Relaxed surfaces of HfTi3N2 (Amm2)

Miller indices refer to the conventional cell with roughly a = 3.1 Å, b = 7.0 Å, c = 7.3 Å. A slab's termination, or an adsorbate's site, needn't be the most stable one. Unless it was free, the lattice is the bulk crystal's, which may come from another functional.

A (100) slab (3 Hf, 6 N and 9 Ti atoms), relaxed in r2SCAN with the first 9 atoms held:
18
Lattice="5.0398 0 0 -0.1863 5.0364 0 0 0 22.7149" pbc="T T F"
N 3.838 1.159 6.346
Ti 0.234 2.441 6.385
Ti 2.423 4.712 6.385
N 1.398 3.509 7.702
Hf -0.172 5.023 7.773
Ti 2.876 2.085 7.864
N 3.9 1.098 9.336
Ti 0.376 2.544 9.336
Ti 2.325 4.567 9.336
Hf 0 0 10.893
Ti 2.889 2.073 10.897
N 1.389 3.518 10.86
Ti 0.366 2.538 12.384
Ti 2.331 4.576 12.384
N 3.931 1.068 12.532
Ti 2.757 2.2 13.79
N 1.386 3.521 13.91
Hf -0.074 4.928 13.957

A (100) slab with Cl added as an adsorbate (1 Cl, 6 Hf, 12 N and 18 Ti atoms), relaxed in r2SCAN with the first 18 atoms held:
37
Lattice="4.8535 5.0364 0 -5.2261 5.0364 0 0 0 22.7149" pbc="T T F"
N -1.202 1.159 6.346
N -1.388 6.195 6.346
Ti 0.234 2.441 6.385
Ti -2.617 4.712 6.385
Ti 2.423 4.712 6.385
Ti 0.048 7.477 6.385
N -3.641 3.509 7.702
N 1.398 3.509 7.702
Hf -5.212 5.023 7.773
Hf -0.172 5.023 7.773
Ti -2.164 2.085 7.864
Ti -2.35 7.122 7.864
N -1.14 1.098 9.336
Ti 0.376 2.544 9.336
Ti -2.715 4.567 9.336
Ti 2.325 4.567 9.336
N -1.326 6.135 9.336
Ti 0.19 7.58 9.336
N 1.39 3.517 10.845
Hf -0.004 0.004 10.903
Ti -2.141 2.064 10.918
N -3.65 3.517 10.874
Hf -0.187 5.036 10.88
Ti -2.336 7.108 10.89
Ti 0.376 2.545 12.356
Ti -2.705 4.576 12.389
Ti 2.325 4.567 12.355
Ti 0.18 7.569 12.39
N -1.296 6.105 12.502
N -1.105 1.065 12.569
Ti -2.474 7.24 13.758
Ti -2.269 2.189 13.901
N 1.385 3.529 13.937
Hf -0.08 4.932 13.926
N 1.208 8.548 13.899
Hf -5.12 4.936 14.036
Cl -1.178 1.135 15.867

A (100) slab with Cl added as an adsorbate (1 Cl, 6 Hf, 12 N and 18 Ti atoms), relaxed in r2SCAN with the first 18 atoms held:
37
Lattice="4.8535 5.0364 0 -5.2261 5.0364 0 0 0 22.7149" pbc="T T F"
N -3.651 3.518 6.309
N 1.389 3.518 6.309
Hf -5.113 4.927 6.261
Hf -0.073 4.927 6.261
Ti -2.279 2.196 6.427
Ti -2.465 7.232 6.427
N -1.106 1.066 7.691
N -1.292 6.102 7.691
Ti 0.368 2.533 7.83
Ti -2.704 4.575 7.83
Ti 2.336 4.575 7.83
Ti 0.182 7.57 7.83
Ti -2.147 2.069 9.336
N -3.645 3.513 9.336
N 1.394 3.513 9.336
Hf -5.224 5.034 9.336
Hf -0.184 5.034 9.336
Ti -2.334 7.106 9.336
N -1.123 1.082 10.875
Ti 0.376 2.551 10.903
Ti -2.72 4.569 10.895
Ti 2.318 4.566 10.903
N -1.315 6.125 10.853
Ti 0.187 7.585 10.895
Ti -2.151 2.074 12.349
Ti -2.345 7.118 12.324
Hf -0.181 5.032 12.423
N -3.629 3.497 12.497
N 1.393 3.516 12.547
Hf -5.205 5.015 12.46
Ti -2.601 4.693 13.813
Ti 0.069 7.462 13.814
N -1.199 1.156 13.871
Ti 0.236 2.468 13.927
Ti 2.396 4.711 13.928
N -1.41 6.216 13.869
Cl 1.524 3.392 15.796
